Relaxed structures from a DFT study of RuF adsorbed on Ru/Si-terminated CsCl-type RuSi(110)

They can include metastable forms and reference structures, such as a clean host or a free molecule. Learned potentials proposed many of the starting structures, and made any amorphous part.

A slab (FRu33Si32), relaxed in rev-vdW-DF2 with the first 32 atoms held:
66
Lattice="10.1525 0 0 -3.3842 9.5719 0 0 0 22.5" pbc="T T F"
Ru 0.846 1.196 6
Si 3.384 1.196 6
Ru 5.922 1.196 6
Si 8.46 1.196 6
Si 0 3.59 6
Ru 2.538 3.59 6
Si 5.076 3.59 6
Ru 7.614 3.59 6
Ru -0.846 5.982 6
Si 1.692 5.982 6
Ru 4.23 5.982 6
Si 6.768 5.982 6
Si -1.692 8.375 6
Ru 0.846 8.375 6
Si 3.384 8.375 6
Ru 5.922 8.375 6
Si 0 0 8.072
Ru 2.538 0 8.072
Si 5.076 0 8.072
Ru 7.614 0 8.072
Ru -0.846 2.393 8.072
Si 1.692 2.393 8.072
Ru 4.23 2.393 8.072
Si 6.768 2.393 8.072
Si -1.692 4.786 8.072
Ru 0.846 4.786 8.072
Si 3.384 4.786 8.072
Ru 5.922 4.786 8.072
Ru -2.538 7.179 8.072
Si 0 7.179 8.072
Ru 2.538 7.179 8.072
Si 5.076 7.179 8.072
Ru 0.846 1.196 10.079
Ru 5.922 1.197 10.076
Ru 2.539 3.591 10.096
Ru 7.618 3.587 10.082
Ru -0.846 5.983 10.076
Ru 4.23 5.982 10.112
Ru 0.844 8.377 10.082
Ru 5.921 8.373 10.096
Si 3.38 1.193 10.169
Si 8.464 1.2 10.168
Si -0.002 3.585 10.168
Si 5.086 3.59 10.207
Si 1.69 5.992 10.207
Si 6.771 5.973 10.207
Si -1.69 8.38 10.169
Si 3.375 8.374 10.207
Ru 2.527 0.007 12.117
Ru 7.619 0.061 12.117
Ru 4.226 2.332 12.118
Ru -0.836 2.385 12.117
Ru 0.79 4.761 12.117
Ru -2.482 7.204 12.117
Ru 5.948 4.768 12.162
Ru 2.514 7.196 12.162
Si 0.029 0.041 12.317
Si 1.663 2.352 12.318
Si 6.765 2.45 12.251
Si 3.213 4.546 12.296
Si 8.405 4.77 12.251
Si 0.056 7.195 12.251
Si 5.245 7.419 12.295
Si 1.696 9.514 12.251
Ru 4.234 5.979 13.737
F 4.236 5.977 15.604

A slab (FRu33Si32, net moment 1 μB), relaxed in rev-vdW-DF2 with the first 32 atoms held:
66
Lattice="10.1525 0 0 -3.3842 9.5719 0 0 0 22.5" pbc="T T F"
Ru 0.846 1.196 6
Si 3.384 1.196 6
Ru 5.922 1.196 6
Si 8.46 1.196 6
Si 0 3.59 6
Ru 2.538 3.59 6
Si 5.076 3.59 6
Ru 7.614 3.59 6
Ru -0.846 5.982 6
Si 1.692 5.982 6
Ru 4.23 5.982 6
Si 6.768 5.982 6
Si -1.692 8.375 6
Ru 0.846 8.375 6
Si 3.384 8.375 6
Ru 5.922 8.375 6
Si 0 0 8.072
Ru 2.538 0 8.072
Si 5.076 0 8.072
Ru 7.614 0 8.072
Ru -0.846 2.393 8.072
Si 1.692 2.393 8.072
Ru 4.23 2.393 8.072
Si 6.768 2.393 8.072
Si -1.692 4.786 8.072
Ru 0.846 4.786 8.072
Si 3.384 4.786 8.072
Ru 5.922 4.786 8.072
Ru -2.538 7.179 8.072
Si 0 7.179 8.072
Ru 2.538 7.179 8.072
Si 5.076 7.179 8.072
Ru 0.844 1.194 10.08
Ru 5.923 1.196 10.068
Ru 2.546 3.584 10.07
Ru 7.628 3.595 10.092
Ru -0.88 6.007 10.141
Ru 4.232 5.985 10.08
Ru 0.846 8.362 10.092
Ru 5.934 8.367 10.091
Si 3.393 1.198 10.163
Si 8.455 1.196 10.166
Si 0.015 3.59 10.211
Si 5.077 3.581 10.163
Si 1.697 5.968 10.21
Si 6.763 5.994 10.231
Si -1.705 8.377 10.231
Si 3.383 8.381 10.166
Ru 7.591 0.017 12.107
Ru 2.563 0.065 12.115
Ru 9.308 2.335 12.124
Ru 4.242 2.385 12.112
Ru 5.869 4.74 12.115
Ru 2.593 7.196 12.124
Si 10.147 0.006 12.223
Ru 0.876 4.766 12.181
Si 5.069 7.182 12.223
Si 5.104 0.038 12.33
Si 1.703 2.448 12.261
Si 6.741 2.354 12.331
Si 8.322 4.549 12.262
Si 3.336 4.756 12.262
Ru 7.498 7.261 12.251
Si 0.177 7.386 12.263
Ru -0.883 6.007 13.693
F -2.504 7.16 14.423

A slab (FRu33Si32, net moment 0.9 μB), relaxed in rev-vdW-DF2 with the first 32 atoms held:
66
Lattice="10.1525 0 0 -3.3842 9.5719 0 0 0 22.5" pbc="T T F"
Ru 0.846 1.196 6
Si 3.384 1.196 6
Ru 5.922 1.196 6
Si 8.46 1.196 6
Si 0 3.59 6
Ru 2.538 3.59 6
Si 5.076 3.59 6
Ru 7.614 3.59 6
Ru -0.846 5.982 6
Si 1.692 5.982 6
Ru 4.23 5.982 6
Si 6.768 5.982 6
Si -1.692 8.375 6
Ru 0.846 8.375 6
Si 3.384 8.375 6
Ru 5.922 8.375 6
Si 0 0 8.072
Ru 2.538 0 8.072
Si 5.076 0 8.072
Ru 7.614 0 8.072
Ru -0.846 2.393 8.072
Si 1.692 2.393 8.072
Ru 4.23 2.393 8.072
Si 6.768 2.393 8.072
Si -1.692 4.786 8.072
Ru 0.846 4.786 8.072
Si 3.384 4.786 8.072
Ru 5.922 4.786 8.072
Ru -2.538 7.179 8.072
Si 0 7.179 8.072
Ru 2.538 7.179 8.072
Si 5.076 7.179 8.072
Ru 0.847 1.212 10.092
Ru 5.911 1.205 10.09
Ru 2.575 3.564 10.14
Ru 7.613 3.587 10.08
Ru -0.856 5.989 10.069
Ru 4.217 5.978 10.093
Ru 0.848 8.377 10.081
Ru 5.923 8.375 10.068
Si 3.397 1.195 10.231
Si 8.463 1.191 10.166
Si -0.005 3.605 10.21
Si 5.082 3.578 10.232
Si 1.676 5.982 10.21
Si 6.767 5.991 10.164
Si -1.701 8.374 10.163
Si 3.39 8.375 10.167
Ru 9.25 2.375 12.125
Ru 5.972 4.832 12.115
Ru 2.536 7.238 12.125
Ru 7.604 7.186 12.113
Ru -0.873 9.51 12.115
Ru 4.255 9.554 12.107
Si 6.778 2.39 12.223
Ru 0.814 4.808 12.174
Si 1.698 9.563 12.222
Si 1.513 2.191 12.263
Ru 4.353 2.306 12.254
Si -1.647 4.813 12.261
Si 3.513 5.021 12.262
Si -0.01 7.127 12.261
Si 5.103 7.216 12.329
Si 6.743 9.534 12.33
Ru 2.59 3.553 13.693
F 4.212 2.405 14.424
